Relaxed surfaces of Ru2TaSn (I4/mmm)

Miller indices refer to the conventional cell with roughly a = 4.3 Å, c = 6.9 Å. A slab's termination, or an adsorbate's site, needn't be the most stable one. Unless it was free, the lattice is the bulk crystal's, which may come from another functional.

A (112) slab with H added as an adsorbate (HRu16Sn8Ta8), relaxed in RPBE with the first 16 atoms held:
33
Lattice="4.6639 6.1416 0 -4.6639 6.1416 0 0 0 21.8337" pbc="T T F"
Sn -2.181 6.142 5.863
Sn 2.483 6.142 5.863
Ru 0.15 1.502 6.389
Ta -2.18 3.071 6.389
Ru 0.15 4.64 6.389
Ru 0.15 7.643 6.389
Ta -2.18 9.212 6.389
Ru 0.15 10.781 6.389
Ta -4.51 6.142 8.436
Ta 0.154 6.142 8.436
Ru -2.18 4.62 8.482
Ru 2.484 4.62 8.482
Ru -2.18 7.663 8.482
Ru 2.484 7.663 8.482
Sn 0.152 3.071 8.556
Sn 0.152 9.212 8.556
Sn -2.183 6.142 10.764
Sn 2.478 6.142 10.782
Ru 0.141 1.549 10.855
Ta -2.184 3.067 10.884
Ru 0.154 4.588 10.858
Ru 0.154 7.695 10.858
Ta -2.184 9.216 10.884
Ru 0.141 10.734 10.855
Ru -2.186 4.578 12.94
Ru -2.186 7.706 12.94
Ru 2.455 4.595 12.98
Ta -4.453 6.142 12.962
Ta 0.098 6.142 12.966
Ru 2.455 7.688 12.98
Sn 0.141 3.072 13.473
Sn 0.141 9.211 13.473
H 3.09 6.142 13.936

A (112) slab with H added as an adsorbate (HRu16Sn8Ta8), relaxed in RPBE with the first 16 atoms held:
33
Lattice="4.6639 6.1416 0 -4.6639 6.1416 0 0 0 21.8337" pbc="T T F"
Sn -2.181 6.142 5.863
Sn 2.483 6.142 5.863
Ru 0.15 1.502 6.389
Ta -2.18 3.071 6.389
Ru 0.15 4.64 6.389
Ru 0.15 7.643 6.389
Ta -2.18 9.212 6.389
Ru 0.15 10.781 6.389
Ta -4.51 6.142 8.436
Ta 0.154 6.142 8.436
Ru -2.18 4.62 8.482
Ru 2.484 4.62 8.482
Ru -2.18 7.663 8.482
Ru 2.484 7.663 8.482
Sn 0.152 3.071 8.556
Sn 0.152 9.212 8.556
Ru 0.155 1.569 10.808
Ru 0.155 4.611 10.842
Sn -2.221 6.142 10.784
Sn 2.53 6.142 10.783
Ru 0.155 7.673 10.842
Ru 0.155 10.715 10.808
Ta -2.178 3.071 10.896
Ta -2.178 9.212 10.896
Ru -2.178 4.565 12.93
Ru 2.492 4.567 12.931
Ta 0.155 6.142 12.927
Ru -2.178 7.718 12.93
Ru 2.492 7.717 12.931
Ta -4.511 6.142 13.138
Sn 0.156 3.068 13.437
Sn 0.156 9.215 13.437
H -4.484 6.142 14.948

A (112) slab with OH added as an adsorbate (HORu16Sn8Ta8), relaxed in RPBE with the first 16 atoms held:
34
Lattice="4.6639 6.1416 0 -4.6639 6.1416 0 0 0 21.8337" pbc="T T F"
Sn -2.181 6.142 5.863
Sn 2.483 6.142 5.863
Ru 0.15 1.502 6.389
Ta -2.18 3.071 6.389
Ru 0.15 4.64 6.389
Ru 0.15 7.643 6.389
Ta -2.18 9.212 6.389
Ru 0.15 10.781 6.389
Ta -4.51 6.142 8.436
Ta 0.154 6.142 8.436
Ru -2.18 4.62 8.482
Ru 2.484 4.62 8.482
Ru -2.18 7.663 8.482
Ru 2.484 7.663 8.482
Sn 0.152 3.071 8.556
Sn 0.152 9.212 8.556
Ru 0.151 1.525 10.836
Ru 0.15 4.577 10.823
Sn -2.122 6.142 10.783
Sn 2.425 6.142 10.78
Ru 0.15 7.706 10.823
Ru 0.151 10.758 10.836
Ta -2.18 3.072 10.878
Ta -2.18 9.211 10.878
Ru -2.169 4.563 12.916
Ru 2.466 4.566 12.917
Ta -4.513 6.142 12.917
Ru -2.169 7.72 12.916
Ru 2.466 7.717 12.917
Ta 0.163 6.142 13.285
Sn 0.15 3.043 13.396
Sn 0.15 9.24 13.396
O 0.109 6.142 15.205
H -0.597 6.142 15.865

A (112) slab with OH added as an adsorbate (HORu16Sn8Ta8), relaxed in RPBE with the first 16 atoms held:
34
Lattice="4.6639 6.1416 0 -4.6639 6.1416 0 0 0 21.8337" pbc="T T F"
Sn -2.181 6.142 5.863
Sn 2.483 6.142 5.863
Ru 0.15 1.502 6.389
Ta -2.18 3.071 6.389
Ru 0.15 4.64 6.389
Ru 0.15 7.643 6.389
Ta -2.18 9.212 6.389
Ru 0.15 10.781 6.389
Ta -4.51 6.142 8.436
Ta 0.154 6.142 8.436
Ru -2.18 4.62 8.482
Ru 2.484 4.62 8.482
Ru -2.18 7.663 8.482
Ru 2.484 7.663 8.482
Sn 0.152 3.071 8.556
Sn 0.152 9.212 8.556
Ru 0.152 1.565 10.821
Ru 0.152 4.616 10.839
Sn -2.236 6.141 10.781
Sn 2.541 6.141 10.78
Ru 0.152 7.666 10.838
Ru 0.152 10.721 10.828
Ta -2.179 3.069 10.879
Ta -2.181 9.211 10.879
Ru -2.191 4.565 12.918
Ru 2.492 4.566 12.918
Ta 0.152 6.137 12.922
Ru -2.191 7.719 12.915
Ru 2.491 7.719 12.914
Ta -4.512 6.128 13.265
Sn 0.151 3.097 13.401
Sn 0.151 9.185 13.391
O -4.518 6.216 15.195
H 0.132 11.626 15.829
